Relaxed structures from a DFT study of interstitial H in Y2O3 (Ia-3)

They can include metastable forms, forms that only their symmetry keeps from distorting, and reference structures, such as a clean host or a free molecule. Many lattices were held, and may come from another functional. Learned potentials proposed many of the starting structures, and made any amorphous part.

A supercell with the defect (1 H, 48 O and 32 Y atoms, charge -1), relaxed in r2SCAN:
81
Lattice="0 10.6089 0 0 0 -10.6089 -10.6089 0 0" pbc="T T T"
Y -2.65 2.313 -10.601
Y -5.298 5.329 -10.602
Y -0.025 10.602 -10.603
O -3.797 3.942 -9.554
O -9.112 6.675 -9.563
O -6.828 1.395 -9.473
O -1.514 9.225 -9.546
O -6.358 9.136 -9.256
O -1.062 1.488 -9.216
O -9.556 3.792 -9.249
O -4.241 6.818 -9.225
O -3.952 1.053 -9.137
O -6.671 4.259 -9.135
O -1.371 6.342 -9.119
O -9.247 9.555 -9.103
Y -5.306 2.653 -8.296
Y -0.003 7.951 -8.296
Y -2.328 0.005 -7.961
Y -8.296 5.282 -7.979
Y -2.991 5.309 -7.951
Y -7.618 10.601 -7.954
Y 0 2.653 -7.622
Y -5.311 7.961 -7.632
O -9.242 1.042 -6.795
O -1.377 4.261 -6.795
O -6.68 6.337 -6.809
O -3.922 9.546 -6.818
O -6.338 1.492 -6.692
O -4.26 3.81 -6.675
O -9.566 6.796 -6.682
O -1.037 9.118 -6.676
O -9.117 3.928 -6.361
O -6.795 9.216 -6.366
O -1.506 1.377 -6.339
O -3.813 6.677 -6.342
Y -10.595 0.004 -5.285
Y -7.955 2.297 -5.322
Y -2.674 2.992 -5.283
Y -10.606 5.301 -5.301
Y -5.308 5.286 -5.291
Y -7.958 7.622 -5.303
Y -2.647 8.296 -5.308
Y -5.297 10.603 -5.328
O -3.828 1.368 -4.258
O -6.823 3.912 -4.255
O -1.492 6.682 -4.261
O -9.095 9.25 -4.251
O -6.701 0.99 -3.94
O -9.559 1.518 -3.911
O -1.057 3.813 -3.928
O -6.345 6.795 -3.936
O -4.25 9.104 -3.941
O -3.946 4.252 -3.791
O -9.233 6.361 -3.814
O -1.37 9.564 -3.809
Y -10.587 7.979 -2.992
Y -5.399 2.576 -2.933
Y -2.992 0.002 -2.653
Y -7.601 5.322 -2.651
Y -2.318 5.304 -2.653
Y -8.238 0.096 -2.576
Y -0.018 2.65 -2.297
Y -5.297 7.954 -2.313
O -1.387 1.034 -1.494
O -9.216 4.254 -1.518
O -3.912 6.366 -1.489
O -6.698 9.474 -1.523
H -6.754 1.45 -1.45
O -4.169 1.523 -1.395
O -6.293 3.941 -1.397
O -1.032 6.809 -1.377
O -9.564 9.136 -1.368
O -3.831 9.255 -1.053
O -9.245 1.398 -0.988
O -1.492 3.936 -1.042
O -6.8 6.692 -1.035
Y -5.416 0.111 -0.111
Y -7.88 2.934 -0.095
Y -10.59 5.291 -0.004
Y -2.656 7.632 -0.006
Y -7.958 8.297 -0.003

A supercell with the defect (1 H, 48 O and 32 Y atoms, charge -1), relaxed in HSE06:
81
Lattice="0 10.6089 0 0 0 -10.6089 -10.6089 0 0" pbc="T T T"
Y -2.65 2.31 -10.601
Y -5.301 5.326 -10.602
Y -0.022 10.602 -10.605
O -3.801 3.94 -9.554
O -9.115 6.675 -9.563
O -6.825 1.392 -9.476
O -1.51 9.225 -9.548
O -6.361 9.138 -9.252
O -1.06 1.486 -9.217
O -9.558 3.796 -9.246
O -4.243 6.814 -9.225
O -3.947 1.057 -9.138
O -6.673 4.254 -9.136
O -1.373 6.344 -9.119
O -9.244 9.554 -9.106
Y -5.307 2.652 -8.299
Y -0.002 7.952 -8.299
Y -2.323 0.005 -7.962
Y -8.298 5.282 -7.979
Y -2.995 5.307 -7.952
Y -7.614 10.601 -7.954
Y 0 2.653 -7.618
Y -5.31 7.962 -7.628
O -9.24 1.044 -6.793
O -1.379 4.259 -6.793
O -6.68 6.34 -6.808
O -3.921 9.548 -6.814
O -6.34 1.491 -6.692
O -4.259 3.811 -6.675
O -9.564 6.794 -6.683
O -1.04 9.119 -6.678
O -9.121 3.928 -6.362
O -6.79 9.217 -6.365
O -1.504 1.376 -6.34
O -3.814 6.677 -6.344
Y -10.594 0.003 -5.286
Y -7.954 2.296 -5.321
Y -2.675 2.994 -5.282
Y -10.606 5.302 -5.302
Y -5.307 5.286 -5.29
Y -7.957 7.619 -5.304
Y -2.647 8.299 -5.307
Y -5.298 10.605 -5.326
O -3.831 1.368 -4.254
O -6.82 3.914 -4.253
O -1.489 6.684 -4.259
O -9.1 9.246 -4.254
O -6.7 0.999 -3.942
O -9.557 1.515 -3.914
O -1.057 3.817 -3.928
O -6.348 6.794 -3.935
O -4.25 9.106 -3.94
O -3.942 4.254 -3.796
O -9.232 6.362 -3.817
O -1.371 9.563 -3.811
Y -10.586 7.979 -2.994
Y -5.399 2.578 -2.932
Y -2.995 0.002 -2.652
Y -2.314 5.304 -2.653
Y -8.236 0.095 -2.579
Y -7.601 5.321 -2.65
Y -0.017 2.65 -2.296
Y -5.297 7.954 -2.31
O -1.387 1.035 -1.492
O -9.218 4.253 -1.515
O -3.913 6.365 -1.485
O -6.696 9.476 -1.52
H -6.755 1.45 -1.45
O -4.172 1.521 -1.392
O -6.303 3.942 -1.396
O -1.036 6.808 -1.376
O -9.559 9.136 -1.368
O -3.833 9.252 -1.057
O -9.246 1.396 -0.998
O -1.489 3.935 -1.044
O -6.796 6.692 -1.036
Y -5.414 0.11 -0.11
Y -7.883 2.932 -0.095
Y -10.591 5.29 -0.003
Y -2.657 7.628 -0.005
Y -7.956 8.299 -0.002

A supercell with the defect (1 H, 48 O and 32 Y atoms, charge -1), relaxed in PBEsol:
81
Lattice="0 10.6089 0 0 0 -10.6089 -10.6089 0 0" pbc="T T T"
Y -2.65 2.306 -10.601
Y -5.3 5.326 -10.602
Y -0.022 10.602 -10.604
O -3.806 3.939 -9.553
O -9.12 6.677 -9.563
O -6.818 1.394 -9.473
O -1.506 9.224 -9.545
O -6.362 9.141 -9.251
O -1.061 1.482 -9.216
O -9.559 3.8 -9.245
O -4.241 6.81 -9.224
O -3.946 1.058 -9.141
O -6.675 4.254 -9.141
O -1.375 6.345 -9.124
O -9.243 9.553 -9.11
Y -5.305 2.652 -8.301
Y -0.003 7.952 -8.303
Y -2.32 0.005 -7.961
Y -8.304 5.282 -7.98
Y -2.999 5.308 -7.952
Y -7.61 10.601 -7.954
Y -0.001 2.653 -7.614
Y -5.311 7.961 -7.625
O -9.238 1.046 -6.791
O -1.382 4.259 -6.788
O -6.683 6.341 -6.804
O -3.92 9.546 -6.81
O -6.341 1.487 -6.691
O -4.259 3.816 -6.676
O -9.564 6.789 -6.687
O -1.04 9.124 -6.68
O -9.126 3.926 -6.363
O -6.786 9.216 -6.366
O -1.5 1.379 -6.341
O -3.819 6.68 -6.345
Y -10.594 0.003 -5.287
Y -7.956 2.293 -5.321
Y -2.675 2.999 -5.282
Y -10.607 5.303 -5.303
Y -5.307 5.287 -5.29
Y -7.958 7.614 -5.305
Y -2.647 8.303 -5.308
Y -5.298 10.604 -5.326
O -3.836 1.371 -4.254
O -6.816 3.911 -4.252
O -1.484 6.687 -4.258
O -9.104 9.245 -4.255
O -6.702 0.998 -3.937
O -9.556 1.511 -3.911
O -1.058 3.821 -3.926
O -6.349 6.791 -3.934
O -4.248 9.111 -3.939
O -3.94 4.255 -3.799
O -9.23 6.363 -3.822
O -1.372 9.563 -3.816
Y -10.586 7.98 -2.999
Y -5.4 2.574 -2.937
Y -2.997 0.001 -2.652
Y -7.597 5.321 -2.651
Y -2.31 5.306 -2.653
Y -8.242 0.096 -2.574
Y -0.017 2.651 -2.293
Y -5.296 7.954 -2.306
O -1.387 1.036 -1.488
O -9.216 4.252 -1.511
O -3.912 6.366 -1.482
O -6.699 9.473 -1.514
H -6.752 1.448 -1.448
O -4.169 1.514 -1.394
O -6.303 3.938 -1.398
O -1.037 6.804 -1.378
O -9.559 9.14 -1.371
O -3.837 9.251 -1.058
O -9.242 1.398 -0.998
O -1.486 3.934 -1.045
O -6.792 6.692 -1.037
Y -5.417 0.112 -0.112
Y -7.879 2.937 -0.095
Y -10.591 5.29 -0.003
Y -2.656 7.625 -0.006
Y -7.957 8.301 -0.001

A supercell with the defect (1 H, 48 O and 32 Y atoms, charge -1), relaxed in RPBE:
81
Lattice="0 10.6089 0 0 0 -10.6089 -10.6089 0 0" pbc="T T T"
Y -2.649 2.314 -10.599
Y -5.298 5.329 -10.6
Y -0.025 10.6 -10.603
O -3.792 3.944 -9.559
O -9.107 6.672 -9.568
O -6.835 1.393 -9.474
O -1.52 9.229 -9.549
O -9.561 3.784 -9.253
O -6.352 9.131 -9.259
O -1.057 1.495 -9.219
O -4.245 6.824 -9.228
O -3.954 1.048 -9.132
O -6.669 4.262 -9.128
O -1.369 6.337 -9.112
O -9.248 9.559 -9.097
Y -5.305 2.653 -8.296
Y -0.003 7.951 -8.295
Y -2.328 0.007 -7.961
Y -8.296 5.281 -7.979
Y -2.991 5.309 -7.951
Y -7.618 10.6 -7.953
Y 0 2.654 -7.622
Y -5.312 7.961 -7.633
O -9.244 1.038 -6.803
O -1.376 4.265 -6.801
O -6.678 6.333 -6.817
O -3.924 9.549 -6.824
O -6.334 1.5 -6.687
O -4.264 3.802 -6.672
O -9.57 6.802 -6.68
O -1.033 9.112 -6.674
O -9.113 3.931 -6.357
O -6.799 9.219 -6.361
O -1.513 1.374 -6.333
O -3.807 6.674 -6.337
Y -10.595 0.004 -5.286
Y -7.956 2.298 -5.323
Y -2.675 2.992 -5.282
Y -10.606 5.301 -5.301
Y -5.308 5.286 -5.29
Y -7.958 7.622 -5.304
Y -2.646 8.295 -5.308
Y -5.295 10.603 -5.329
O -3.824 1.365 -4.262
O -6.83 3.916 -4.26
O -1.497 6.68 -4.265
O -9.089 9.253 -4.256
O -6.699 0.986 -3.933
O -9.564 1.525 -3.916
O -1.052 3.808 -3.931
O -6.342 6.804 -3.94
O -4.254 9.097 -3.944
O -3.948 4.257 -3.784
O -9.235 6.357 -3.808
O -1.367 9.568 -3.803
Y -10.586 7.979 -2.992
Y -5.401 2.574 -2.933
Y -2.991 0.001 -2.653
Y -7.602 5.322 -2.651
Y -2.318 5.304 -2.654
Y -8.238 0.097 -2.574
Y -0.019 2.651 -2.298
Y -5.295 7.953 -2.314
O -1.383 1.028 -1.501
O -9.22 4.26 -1.525
O -3.915 6.362 -1.494
O -6.697 9.475 -1.53
H -6.753 1.449 -1.449
O -4.17 1.531 -1.393
O -6.29 3.934 -1.395
O -1.029 6.817 -1.373
O -9.567 9.128 -1.365
O -9.238 1.395 -0.985
O -1.499 3.94 -1.038
O -6.805 6.687 -1.029
O -3.827 9.259 -1.048
Y -5.419 0.115 -0.115
Y -7.878 2.933 -0.097
Y -10.59 5.29 -0.004
Y -2.656 7.633 -0.007
Y -7.957 8.296 -0.001
